Relaxed structures from a DFT study of N on O's site in HfZrO4 (P21)

They can include metastable forms and reference structures, such as a clean host or a free molecule. Learned potentials proposed many of the starting structures, and made any amorphous part.

A periodic cell (Hf16NO63Zr16, charge -1), relaxed in r2SCAN:
96
Lattice="-0.0046 0 10.5321 10.0993 0 5.2652 -0.0023 10.1551 5.266" pbc="T T T"
N 2.151 0.715 1.91
Zr 1.227 2.497 2.442
Zr 3.822 0.022 2.769
O 2.895 3.274 3.363
O 0.165 1.287 3.886
O 5.228 1.285 3.864
O 0.187 6.354 3.859
O 0.172 3.828 4.091
O 2.858 0.746 4.605
O 7.887 0.75 4.559
O 2.856 5.813 4.575
Hf 3.879 2.549 5.096
Hf 1.168 0.018 5.428
Hf 6.212 0.005 5.421
Hf 1.171 5.081 5.434
O 2.177 8.307 5.932
O 2.197 3.28 5.97
O 7.242 3.279 5.964
O 4.848 1.277 6.466
O 9.832 1.276 6.462
O 4.85 6.35 6.465
O 4.866 3.814 6.677
O 2.139 0.703 7.194
O 7.187 0.694 7.192
O 2.147 5.777 7.199
O 7.206 5.78 7.195
Zr 6.227 2.542 7.739
Zr 1.179 2.551 7.742
Zr 1.185 7.647 7.723
Zr 6.22 7.63 7.737
Zr 3.862 0.013 8.055
Zr 8.92 0.025 8.056
Zr 3.855 5.083 8.072
Zr 8.925 5.077 8.063
O 2.893 3.239 8.607
O 7.933 3.244 8.609
O 2.909 8.287 8.601
O 7.938 8.322 8.602
O 0.174 1.291 9.14
O 5.231 1.269 9.121
O 5.232 6.338 9.126
O 0.179 6.368 9.127
O 0.196 3.83 9.33
O 5.233 3.801 9.35
O 0.193 8.902 9.323
O 5.267 8.867 9.343
O 2.851 0.739 9.797
O 7.895 0.745 9.829
O 2.849 5.817 9.838
O 7.897 5.816 9.835
Hf 3.86 2.523 10.379
Hf 8.928 2.549 10.367
Hf 3.877 7.62 10.359
Hf 8.928 7.624 10.352
Hf 1.185 0.019 10.743
Hf 6.226 0 10.694
Hf 1.165 5.097 10.708
Hf 6.221 5.075 10.701
O 2.209 3.332 11.218
O 7.25 3.286 11.233
O 2.192 8.364 11.22
O 7.25 8.356 11.227
O 4.893 1.28 11.709
O 9.897 1.284 11.74
O 4.855 6.351 11.726
O 9.898 6.353 11.727
O 9.916 3.817 11.947
O 4.862 8.889 11.927
O 9.893 8.886 11.92
O 4.868 3.811 11.951
O 7.213 0.7 12.452
O 2.154 5.805 12.459
O 7.205 5.788 12.457
Zr 6.23 2.541 13.006
Zr 1.172 7.644 12.998
Zr 6.233 7.633 12.99
Zr 8.922 0.014 13.34
Zr 3.859 5.09 13.334
Zr 8.919 5.097 13.328
O 7.939 3.256 13.872
O 2.899 8.315 13.862
O 7.939 8.324 13.874
O 5.232 6.357 14.393
O 5.249 3.822 14.606
O 0.183 8.887 14.577
O 5.246 8.893 14.585
O 7.899 5.819 15.104
Hf 8.923 2.558 15.629
Hf 3.878 7.621 15.624
Hf 8.924 7.629 15.624
Hf 6.22 5.085 15.974
O 7.24 8.348 16.493
O 9.894 6.366 17
O 9.91 3.818 17.187
O 4.856 8.886 17.183
O 9.904 8.902 17.185

A periodic cell (Hf16NO63Zr16, charge +1), relaxed in r2SCAN:
96
Lattice="-0.0046 0 10.5321 10.0993 0 5.2652 -0.0023 10.1551 5.266" pbc="T T T"
Zr 1.201 2.571 2.425
Zr 3.947 0.01 2.806
O 2.875 3.298 3.366
O 0.204 1.266 3.837
O 0.174 6.328 3.84
O 5.277 1.276 3.862
O 0.183 3.813 4.068
O 2.814 0.774 4.459
O 2.833 5.848 4.546
O 7.943 0.726 4.576
Hf 3.883 2.557 5.076
Hf 1.177 0.008 5.426
Hf 1.169 5.081 5.422
O 2.125 8.283 5.941
O 2.221 3.284 5.983
O 7.245 3.262 5.971
O 4.855 1.247 6.402
O 4.835 6.338 6.449
O 9.835 1.268 6.499
O 4.867 3.787 6.672
O 2.191 0.723 7.248
O 7.148 0.666 7.214
O 2.149 5.758 7.194
O 7.202 5.78 7.174
Zr 6.215 2.519 7.742
Zr 1.195 2.565 7.739
Zr 1.198 7.611 7.732
Zr 6.223 7.605 7.711
Zr 8.911 5.066 8.044
Zr 8.892 0.021 8.096
Zr 3.858 5.057 8.054
O 7.937 3.225 8.592
O 7.913 8.311 8.59
O 2.888 8.353 8.599
O 2.889 3.208 8.68
O 0.217 1.244 9.143
O 5.02 1.26 9.122
O 5.219 6.336 9.107
O 0.168 6.357 9.123
O 0.21 3.815 9.333
O 5.278 3.809 9.334
O 0.19 8.899 9.348
O 5.262 8.872 9.32
O 7.855 0.781 9.817
O 2.837 5.845 9.806
O 7.89 5.799 9.808
Hf 3.873 7.603 10.332
Hf 8.881 7.556 10.343
Hf 8.935 2.555 10.359
Hf 3.921 2.642 10.469
O 2.716 0.881 10.647
Hf 1.166 5.116 10.692
Hf 6.227 5.091 10.694
Hf 6.263 10.147 10.669
O 7.272 3.302 11.236
O 7.246 8.333 11.219
O 2.243 8.415 11.249
O 2.237 3.425 11.285
O 4.969 1.316 11.732
O 9.925 1.272 11.718
O 9.898 6.338 11.72
O 4.857 6.352 11.715
O 4.888 3.834 11.946
O 9.924 3.809 11.929
O 4.895 8.861 11.898
O 9.868 8.873 11.964
N 2.356 0.813 12.116
O 7.232 0.694 12.449
O 7.218 5.782 12.448
O 2.169 5.868 12.437
Zr 6.267 2.553 12.998
Zr 1.169 7.631 12.998
Zr 6.258 7.597 13.004
Zr 3.933 10.082 13.182
Zr 3.846 5.106 13.327
Zr 8.93 5.081 13.321
O 7.972 3.23 13.879
O 7.936 8.329 13.886
O 2.833 8.446 13.927
O 5.209 6.357 14.384
O 5.247 3.816 14.59
O 0.12 8.829 14.572
O 5.238 8.889 14.561
O 7.885 5.814 15.087
Hf 8.923 2.557 15.627
Hf 3.845 7.627 15.627
Hf 8.916 7.614 15.626
Hf 6.214 5.075 15.962
Hf 0.932 10.061 15.977
Hf 6.212 10.145 15.951
O 7.238 8.364 16.485
O 9.892 6.357 16.992
O 9.925 3.814 17.183
O 4.842 8.892 17.166
O 9.925 8.891 17.19
Zr 8.907 10.151 18.57

A periodic cell (Hf16NO63Zr16, charge +3), relaxed in r2SCAN:
96
Lattice="-0.0046 0 10.5321 10.0993 0 5.2652 -0.0023 10.1551 5.266" pbc="T T T"
Zr 0.938 2.679 2.458
N 2.688 1.465 3.066
O 2.872 2.858 3.337
O 0.141 1.286 3.861
O 5.275 1.277 3.95
O 0.183 6.361 3.869
O 0.193 3.855 4.034
O 2.726 0.842 4.383
O 2.849 5.784 4.508
O 7.955 0.678 4.584
Hf 3.979 2.587 5.256
Hf 1.174 5.11 5.438
Hf 6.259 0.009 5.468
O 7.177 3.208 5.914
O 2.235 3.326 5.942
O 2.269 8.537 6.03
O 4.859 6.314 6.431
O 4.848 1.251 6.5
O 10.093 1.258 6.462
O 4.88 3.805 6.704
O 2.19 0.745 7.082
O 7.202 5.745 7.146
O 2.192 5.872 7.135
O 7.246 0.728 7.183
Zr 1.17 2.552 7.707
Zr 6.284 7.548 7.702
Zr 1.187 7.639 7.73
Zr 6.253 2.544 7.773
Zr 3.856 5.097 8.067
Zr 8.9 5.138 8.063
Zr 4.134 10.033 8.059
O 2.849 3.279 8.629
O 7.963 3.26 8.595
O 7.952 8.273 8.585
O 2.902 8.402 8.616
O 0.151 1.25 9.054
O 5.192 1.264 9.127
O 0.179 6.338 9.1
O 5.216 6.347 9.122
O 0.176 3.787 9.294
O 5.228 3.805 9.339
O 0.195 8.883 9.309
O 5.302 8.877 9.338
O 7.877 0.761 9.825
O 7.874 5.815 9.818
O 2.82 5.852 9.817
O 2.785 0.766 9.881
Hf 3.834 2.547 10.363
Hf 8.892 2.555 10.364
Hf 3.86 7.624 10.353
Hf 8.896 7.597 10.364
Hf 1.149 5.062 10.653
Hf 6.205 5.072 10.689
Hf 1.049 10.133 10.737
O 7.216 3.269 11.233
O 2.209 8.395 11.231
O 7.245 8.356 11.235
O 2.145 3.243 11.297
O 4.812 1.24 11.724
O 9.845 1.266 11.725
O 4.826 6.355 11.732
O 9.9 6.36 11.732
O 4.821 3.804 11.94
O 9.92 3.812 11.899
O 4.861 8.896 11.938
O 9.925 8.895 11.894
O 2.135 5.722 12.447
O 7.185 5.782 12.438
O 7.125 0.685 12.474
Zr 6.194 2.544 12.992
Zr 1.18 7.588 12.966
Zr 6.239 7.635 12.993
Zr 8.904 5.083 13.305
Zr 3.919 5.166 13.268
Zr 3.845 10.143 13.341
Zr 8.911 10.139 13.328
O 7.897 3.24 13.876
O 2.842 8.329 13.906
O 7.937 8.34 13.87
O 5.232 6.369 14.373
O 0.156 8.855 14.536
O 5.129 3.838 14.589
O 5.209 8.88 14.598
O 7.892 5.813 15.075
Hf 8.888 2.526 15.581
Hf 3.864 7.598 15.633
Hf 8.918 7.592 15.605
Hf 1.071 10.081 15.788
Hf 6.227 5.058 15.931
Hf 6.219 10.147 15.927
O 7.276 8.36 16.481
O 9.918 6.354 16.978
O 9.756 3.852 17.102
O 4.929 8.822 17.168
O 9.911 8.885 17.175
Zr 8.846 10.141 18.553

A periodic cell (Hf16NO63Zr16, atomic moments summing to 0.7 μB), relaxed in r2SCAN:
96
Lattice="-0.0046 0 10.5321 10.0993 0 5.2652 -0.0023 10.1551 5.266" pbc="T T T"
N 2.185 0.718 1.907
Zr 1.187 2.587 2.458
Zr 3.937 0 2.821
O 2.886 3.276 3.365
O 0.21 1.273 3.849
O 5.265 1.287 3.886
O 0.183 6.35 3.862
O 0.179 3.823 4.078
O 2.866 0.731 4.572
O 7.905 0.734 4.567
O 2.854 5.815 4.569
Hf 3.879 2.548 5.1
Hf 1.178 0.005 5.431
Hf 6.232 0.006 5.449
Hf 1.173 5.085 5.435
O 2.166 8.304 5.929
O 2.198 3.277 5.968
O 7.243 3.272 5.96
O 4.846 1.274 6.474
O 9.865 1.279 6.466
O 4.851 6.344 6.461
O 4.865 3.81 6.669
O 2.155 0.699 7.202
O 7.194 0.701 7.201
O 2.15 5.772 7.196
O 7.203 5.776 7.186
Zr 6.228 2.548 7.736
Zr 1.181 2.551 7.733
Zr 1.195 7.635 7.723
Zr 6.237 7.611 7.73
Zr 3.87 0.004 8.068
Zr 8.923 0.018 8.06
Zr 3.863 5.082 8.064
Zr 8.915 5.089 8.065
O 2.897 3.232 8.614
O 7.942 3.241 8.605
O 2.906 8.31 8.603
O 7.938 8.318 8.603
O 0.172 1.276 9.123
O 5.226 1.273 9.14
O 5.229 6.346 9.126
O 0.184 6.358 9.129
O 0.198 3.817 9.329
O 5.245 3.811 9.337
O 0.199 8.897 9.326
O 5.263 8.878 9.352
O 7.907 0.742 9.835
O 2.85 5.812 9.837
O 7.894 5.82 9.831
O 2.837 0.74 9.875
Hf 3.877 2.545 10.374
Hf 8.925 2.545 10.363
Hf 3.873 7.615 10.365
Hf 8.92 7.613 10.359
Hf 1.13 -0.001 10.686
Hf 1.161 5.094 10.694
Hf 6.218 5.085 10.7
O 2.201 3.292 11.233
O 7.251 3.283 11.229
O 2.194 8.354 11.225
O 7.251 8.356 11.234
O 4.852 1.271 11.741
O 9.906 1.276 11.722
O 4.852 6.353 11.73
O 9.898 6.352 11.73
O 4.865 3.813 11.937
O 9.915 3.814 11.938
O 4.863 8.892 11.943
O 9.909 8.894 11.929
O 7.198 0.707 12.453
O 2.147 5.786 12.453
O 7.203 5.783 12.455
Zr 6.235 2.557 13
Zr 1.175 7.629 12.997
Zr 6.233 7.627 13.003
Zr 8.908 0.007 13.323
Zr 3.86 5.092 13.334
Zr 8.918 5.095 13.327
O 7.942 3.249 13.872
O 2.891 8.322 13.869
O 7.942 8.327 13.874
O 5.229 6.354 14.393
O 5.243 3.817 14.596
O 0.173 8.879 14.577
O 5.242 8.893 14.599
O 7.899 5.819 15.1
Hf 8.92 2.547 15.626
Hf 3.867 7.617 15.631
Hf 8.927 7.627 15.622
Hf 6.219 5.08 15.962
Hf 6.224 10.153 15.963
O 7.249 8.356 16.492
O 9.896 6.362 16.996
O 9.902 3.83 17.185
O 4.869 8.879 17.198
O 9.913 8.896 17.188

A periodic cell (Hf16NO63Zr16, charge +2, atomic moments summing to 0.7 μB), relaxed in r2SCAN:
96
Lattice="-0.0046 0 10.5321 10.0993 0 5.2652 -0.0023 10.1551 5.266" pbc="T T T"
O 0.019 1.27 1.216
Zr 1.106 2.704 2.553
N 2.351 0.914 2.885
O 2.852 3.345 3.423
O 0.111 1.318 3.902
O 5.204 1.272 3.899
O 0.174 6.362 3.854
O 0.156 3.857 4.074
O 2.652 0.759 4.237
O 2.823 5.888 4.544
O 7.924 0.713 4.587
Hf 3.932 2.637 5.128
Hf 1.185 5.1 5.434
Hf 6.229 0.011 5.462
O 7.225 3.25 5.939
O 2.209 3.303 5.97
O 2.291 8.541 6.043
O 4.813 1.267 6.439
O 4.86 6.317 6.438
O 4.856 3.807 6.648
O 2.178 0.747 7.066
O 7.238 0.74 7.174
O 7.209 5.743 7.155
O 2.176 5.833 7.155
Zr 1.173 2.557 7.721
Zr 6.233 2.556 7.735
Zr 6.301 7.531 7.718
Zr 1.198 7.634 7.729
Zr 4.136 9.977 8.006
Zr 3.851 0.01 8.058
Zr 8.927 0.013 8.052
Zr 3.857 5.094 8.062
Zr 8.911 5.111 8.064
O 2.86 3.266 8.624
O 7.925 3.263 8.612
O 2.951 8.279 8.596
O 7.953 8.291 8.594
O 0.156 1.25 9.082
O 5.203 1.267 9.107
O 0.189 6.34 9.101
O 5.225 6.334 9.12
O 0.184 3.791 9.327
O 5.232 3.807 9.321
O 0.208 8.897 9.302
O 5.3 8.855 9.355
O 7.882 0.75 9.826
O 2.84 5.81 9.832
O 7.872 5.824 9.818
O 2.791 0.779 9.874
Hf 3.85 2.554 10.365
Hf 8.885 2.559 10.369
Hf 3.861 7.599 10.37
Hf 8.896 7.596 10.372
Hf 1.158 5.066 10.677
Hf 6.2 5.071 10.694
Hf 1.022 10.134 10.765
O 7.214 3.27 11.245
O 2.2 8.405 11.219
O 7.245 8.369 11.235
O 2.186 3.266 11.296
O 4.807 1.224 11.71
O 4.851 6.345 11.724
O 9.919 6.359 11.72
O 9.821 1.271 11.758
O 4.842 3.797 11.939
O 9.917 3.812 11.923
O 4.86 8.897 11.945
O 9.927 8.894 11.901
O 2.147 5.797 12.433
O 7.212 5.788 12.435
O 7.122 0.672 12.475
Zr 6.213 2.543 12.999
Zr 1.181 7.6 12.977
Zr 6.236 7.622 12.99
Zr 8.845 0.004 13.317
Zr 3.857 5.103 13.314
Zr 8.91 5.075 13.312
O 7.93 3.226 13.882
O 2.832 8.38 13.907
O 7.943 8.35 13.857
O 5.22 6.356 14.379
O 5.241 3.826 14.581
O 0.154 8.866 14.562
O 5.221 8.887 14.581
O 7.895 5.826 15.071
Hf 8.925 2.527 15.629
Hf 3.878 7.614 15.62
Hf 8.924 7.598 15.59
Hf 1.09 10.09 15.819
Hf 6.232 5.077 15.934
Hf 6.232 10.139 15.918
O 7.291 8.351 16.477
O 9.905 6.358 16.974
O 9.838 3.836 17.168
O 4.97 8.793 17.151
O 9.904 8.893 17.186

A periodic cell (Hf16NO63Zr16, charge +5), relaxed in r2SCAN:
96
Lattice="-0.0046 0 10.5321 10.0993 0 5.2652 -0.0023 10.1551 5.266" pbc="T T T"
O 0.091 1.3 1.234
Zr 1.11 2.722 2.55
Zr 4.267 0.202 2.983
O 2.901 3.228 3.361
O 0.241 1.278 3.842
O 0.174 6.373 3.864
O 5.46 1.385 4.036
O 0.183 3.845 4.066
O 2.876 0.75 4.366
O 2.819 5.874 4.536
O 8.043 0.644 4.652
Hf 3.9 2.592 5.168
Hf 1.186 0.021 5.437
Hf 1.16 5.104 5.427
Hf 6.317 0.025 5.549
O 2.211 3.344 5.975
O 7.237 3.28 5.993
O 2.268 8.511 6.077
O 4.863 1.269 6.516
O 4.83 6.353 6.457
O 4.844 3.815 6.694
O 2.202 0.774 7.144
N 2.82 9.131 7.073
O 7.296 0.766 7.211
O 7.186 5.81 7.188
O 2.101 5.882 7.152
Zr 1.171 2.594 7.707
Zr 6.244 7.576 7.735
Zr 6.222 2.58 7.776
Zr 0.832 7.417 7.784
Zr 3.876 0.02 8.075
Zr 8.975 0.004 8.077
Zr 3.82 5.116 8.059
Zr 8.886 5.125 8.071
O 2.741 8.477 8.181
O 7.932 3.282 8.64
O 7.905 8.345 8.585
O 2.827 3.344 8.672
O 0.141 1.286 9.044
O 5.165 6.391 9.133
O 5.197 1.291 9.188
O 0.037 6.262 9.161
O 5.218 3.849 9.32
O 0.249 8.855 9.319
O 0.166 3.777 9.367
O 5.189 8.922 9.363
O 7.921 0.732 9.839
O 7.857 5.872 9.808
O 2.733 6.013 9.758
O 2.792 0.778 9.956
Hf 8.881 7.639 10.303
Hf 0.997 0.085 10.421
Hf 8.917 2.549 10.366
Hf 3.846 2.599 10.374
Hf 3.946 7.577 10.501
Hf 6.225 0.055 10.682
Hf 1.156 5.067 10.694
Hf 6.22 5.084 10.676
O 7.24 8.34 11.248
O 2.261 8.427 11.193
O 2.194 3.304 11.316
O 7.26 3.297 11.256
O 9.898 1.278 11.708
O 9.794 6.34 11.73
O 4.784 1.339 11.836
O 4.86 6.355 11.75
O 9.964 8.906 11.842
O 4.848 3.848 11.903
O 9.907 3.82 11.93
O 4.903 8.892 11.997
O 2.162 5.814 12.42
O 7.102 0.725 12.489
O 7.148 5.728 12.472
Zr 6.233 2.658 12.98
Zr 1.175 7.62 12.955
Zr 6.304 7.617 13.018
Zr 8.847 0.018 13.247
Zr 3.828 5.054 13.317
Zr 8.803 4.982 13.351
O 8.04 8.315 13.84
O 7.927 3.194 13.944
O 2.837 8.391 13.964
O 5.211 6.353 14.369
O 0.167 8.877 14.502
O 5.203 3.85 14.6
O 5.306 8.896 14.577
O 7.813 5.856 15.098
Hf 4.022 7.535 15.485
Hf 8.908 2.533 15.679
Hf 8.872 7.624 15.668
Hf 6.214 5.048 15.987
O 7.201 8.402 16.5
O 9.903 6.365 16.988
O 9.866 3.842 17.219
O 4.835 8.899 17.196
O 9.925 8.906 17.159

A periodic cell (Hf16NO63Zr16, charge +4, atomic moments summing to 0.8 μB), relaxed in r2SCAN:
96
Lattice="-0.0046 0 10.5321 10.0993 0 5.2652 -0.0023 10.1551 5.266" pbc="T T T"
Zr 0.873 2.697 2.369
N 2.617 1.414 3.238
O 2.887 2.725 3.352
O 0.16 1.283 3.843
O 0.186 6.359 3.877
O 5.228 1.267 3.951
O 0.227 3.85 3.994
O 2.756 0.842 4.472
O 2.85 5.8 4.495
O 7.934 0.686 4.566
Hf 4.013 2.615 5.308
Hf 1.181 5.112 5.433
Hf 6.255 0.014 5.476
O 7.156 3.194 5.903
O 2.247 3.329 5.936
O 2.303 8.582 6.054
O 4.87 6.31 6.424
O 4.856 1.259 6.528
O 10.079 1.262 6.451
O 4.9 3.815 6.726
O 2.18 0.745 7.093
O 7.214 5.739 7.132
O 2.208 5.898 7.117
O 7.25 0.73 7.184
Zr 1.166 2.547 7.712
Zr 6.311 7.524 7.699
Zr 1.184 7.642 7.727
Zr 6.269 2.546 7.792
Zr 4.169 9.968 8.025
Zr 3.86 5.109 8.069
Zr 8.905 5.154 8.071
O 2.839 3.3 8.633
O 7.986 3.268 8.591
O 7.965 8.264 8.582
O 2.9 8.435 8.63
O 0.133 1.248 9.049
O 5.196 1.27 9.147
O 0.185 6.335 9.092
O 5.217 6.349 9.119
O 0.168 3.789 9.287
O 5.229 3.808 9.342
O 0.195 8.88 9.313
O 5.317 8.872 9.317
O 7.884 0.766 9.819
O 7.875 5.815 9.81
O 2.819 5.865 9.811
O 2.773 0.788 9.859
Hf 3.836 2.549 10.35
Hf 8.9 2.557 10.36
Hf 3.862 7.625 10.357
Hf 8.899 7.6 10.367
Hf 1.147 5.079 10.635
Hf 6.211 5.068 10.69
Hf 1.023 10.102 10.773
O 7.21 3.258 11.23
O 2.207 8.388 11.241
O 7.25 8.37 11.232
O 2.135 3.234 11.318
O 4.761 1.227 11.745
O 9.83 1.26 11.726
O 4.834 6.363 11.729
O 9.908 6.364 11.731
O 4.804 3.802 11.945
O 9.926 3.809 11.881
O 4.857 8.9 11.925
O 9.937 8.9 11.892
O 2.137 5.716 12.442
O 7.188 5.792 12.43
O 7.094 0.682 12.478
Zr 6.177 2.539 12.99
Zr 1.186 7.579 12.974
Zr 6.246 7.647 12.985
Zr 8.905 5.087 13.29
Zr 3.932 5.205 13.259
Zr 3.846 10.147 13.348
Zr 8.907 10.129 13.33
O 7.878 3.251 13.862
O 2.842 8.335 13.912
O 7.942 8.339 13.864
O 5.246 6.38 14.37
O 0.159 8.856 14.536
O 5.092 3.848 14.582
O 5.209 8.89 14.596
O 7.899 5.806 15.064
Hf 8.857 2.529 15.545
Hf 3.87 7.596 15.629
Hf 8.915 7.579 15.598
Hf 1.079 10.08 15.778
Hf 6.234 5.06 15.923
Hf 6.229 10.148 15.922
O 7.294 8.37 16.48
O 9.924 6.352 16.976
O 9.73 3.858 17.084
O 4.961 8.798 17.164
O 9.911 8.876 17.184
Zr 8.83 10.137 18.55

A periodic cell (Hf16NO63Zr16, charge -1), relaxed in r2SCAN:
96
Lattice="-0.0046 0 10.5321 10.0993 0 5.2652 -0.0023 10.1551 5.266" pbc="T T T"
O 2.183 0.691 1.904
Zr 1.145 2.52 2.514
Zr 3.872 0.013 2.805
O 2.898 3.237 3.344
N 0.186 1.276 3.883
O 5.248 1.278 3.865
O 0.187 6.382 3.861
O 0.189 3.871 4.062
O 2.886 0.714 4.578
O 7.908 0.74 4.567
O 2.857 5.816 4.568
Hf 3.877 2.536 5.092
Hf 1.132 0.045 5.397
Hf 6.231 0.011 5.442
Hf 1.177 5.093 5.436
O 2.202 3.286 5.956
O 7.247 3.28 5.958
O 2.197 8.341 5.953
O 9.918 1.275 6.442
O 4.855 1.273 6.464
O 4.851 6.35 6.461
O 4.871 3.811 6.672
O 2.15 0.722 7.174
O 7.217 0.731 7.179
O 2.156 5.781 7.194
O 7.205 5.79 7.185
Zr 1.178 2.55 7.734
Zr 6.243 2.543 7.739
Zr 1.18 7.626 7.737
Zr 6.231 7.629 7.732
Zr 3.856 0.016 8.049
Zr 8.954 0.035 8.091
Zr 3.868 5.085 8.065
Zr 8.923 5.107 8.067
O 2.893 3.245 8.599
O 7.925 3.287 8.616
O 2.903 8.31 8.599
O 7.947 8.321 8.605
O 0.188 1.281 9.136
O 5.217 1.274 9.117
O 0.18 6.335 9.124
O 5.233 6.348 9.121
O 0.194 3.812 9.334
O 5.235 3.815 9.339
O 0.202 8.85 9.332
O 5.256 8.888 9.335
O 2.848 0.74 9.82
O 7.847 0.755 9.829
O 2.85 5.814 9.835
O 7.899 5.838 9.838
Hf 8.971 2.524 10.33
Hf 3.864 2.545 10.365
Hf 3.875 7.621 10.363
Hf 8.936 7.635 10.361
Hf 1.178 0.006 10.702
Hf 6.208 0.003 10.696
Hf 1.178 5.069 10.708
Hf 6.234 5.068 10.7
O 2.2 3.286 11.211
O 7.242 3.273 11.231
O 2.2 8.343 11.222
O 7.254 8.362 11.232
O 4.85 1.278 11.725
O 4.856 6.348 11.723
O 9.9 6.357 11.73
O 9.869 1.281 11.78
O 4.863 3.812 11.937
O 9.928 3.82 11.932
O 4.87 8.892 11.934
O 9.927 8.894 11.93
O 7.187 0.688 12.463
O 2.153 5.786 12.459
O 7.205 5.78 12.459
Zr 6.241 2.547 12.985
Zr 1.181 7.645 12.976
Zr 6.239 7.627 12.999
Zr 8.915 0.02 13.332
Zr 3.861 5.077 13.328
Zr 8.916 5.079 13.327
O 7.948 3.237 13.872
O 2.889 8.325 13.87
O 7.937 8.306 13.886
O 5.231 6.35 14.39
O 5.243 3.813 14.598
O 0.194 8.907 14.586
O 5.237 8.891 14.594
O 7.899 5.801 15.103
Hf 8.93 2.546 15.636
Hf 3.874 7.619 15.624
Hf 8.917 7.612 15.624
Hf 6.216 5.078 15.966
O 7.237 8.351 16.493
O 9.904 6.354 16.995
O 9.899 3.815 17.204
O 4.854 8.885 17.2
O 9.902 8.901 17.182

A periodic cell (Hf16NO63Zr16, charge +1), relaxed in r2SCAN:
96
Lattice="-0.0046 0 10.5321 10.0993 0 5.2652 -0.0023 10.1551 5.266" pbc="T T T"
O 1.801 0.6 2.391
Zr 1.168 2.721 2.431
O 2.911 3.231 3.355
N 0.769 0.944 3.458
O 5.286 1.285 3.876
O 0.163 6.311 3.86
O 0.177 3.735 4.073
O 7.896 0.717 4.529
O 2.823 5.857 4.567
O 3.042 0.641 4.686
Hf 3.893 2.538 5.122
Hf 1.168 5.068 5.433
Hf 6.235 0.023 5.451
O 7.237 3.284 5.948
O 2.216 3.295 5.956
O 2.233 8.451 6.023
O 9.915 1.291 6.355
O 4.884 1.299 6.509
O 4.848 6.37 6.469
O 4.869 3.831 6.658
O 2.184 0.686 7.213
O 7.234 0.734 7.168
O 2.154 5.795 7.175
O 7.204 5.808 7.167
Zr 1.192 2.524 7.692
Zr 6.233 2.564 7.72
Zr 1.184 7.618 7.741
Zr 6.228 7.628 7.722
Zr 8.886 5.094 8.045
Zr 3.877 0.013 8.092
Zr 3.859 5.086 8.06
Zr 3.91 10.14 8.139
O 2.903 3.225 8.589
O 7.946 3.248 8.606
O 2.896 8.319 8.637
O 7.94 8.316 8.6
O 0.141 1.237 9.013
O 0.182 6.312 9.117
O 5.231 6.369 9.133
O 5.256 1.28 9.17
O 0.196 3.779 9.308
O 5.249 3.831 9.319
O 5.249 8.91 9.318
O 0.182 8.796 9.357
O 8.032 0.768 9.783
O 2.855 5.806 9.832
O 7.879 5.807 9.827
O 2.819 0.751 9.945
Hf 3.881 2.561 10.359
Hf 8.83 2.604 10.417
Hf 3.889 7.615 10.368
Hf 8.896 7.59 10.365
Hf 6.246 0.03 10.696
Hf 1.148 5.086 10.658
Hf 6.18 5.12 10.697
Hf 1.264 10.079 10.668
O 2.194 3.26 11.199
O 7.204 3.325 11.233
O 7.234 8.362 11.225
O 2.212 8.275 11.258
O 10.013 1.289 11.52
O 9.905 6.343 11.725
O 4.794 1.272 11.781
O 4.824 6.365 11.752
O 4.843 3.833 11.923
O 9.896 3.807 11.933
O 4.862 8.911 11.949
O 9.909 8.859 11.906
O 7.249 0.802 12.38
O 7.195 5.805 12.441
O 2.111 5.705 12.468
Zr 6.187 2.58 13.013
Zr 1.183 7.59 13.011
Zr 6.221 7.63 13.012
Zr 3.85 5.096 13.347
Zr 8.902 5.086 13.323
Zr 8.929 10.119 13.265
O 7.91 3.265 13.853
O 2.879 8.341 13.899
O 7.93 8.325 13.868
O 5.217 6.363 14.407
O 5.232 3.826 14.594
O 0.178 8.858 14.603
O 5.246 8.901 14.62
O 7.885 5.826 15.089
Hf 8.897 2.536 15.583
Hf 3.866 7.646 15.645
Hf 8.917 7.606 15.635
Hf 1.087 10.127 15.902
Hf 6.207 5.091 15.954
O 7.282 8.429 16.51
O 9.903 6.365 16.988
O 9.856 3.86 17.148
O 4.902 8.918 17.204
O 9.955 8.89 17.218
Zr 8.884 10.127 18.537
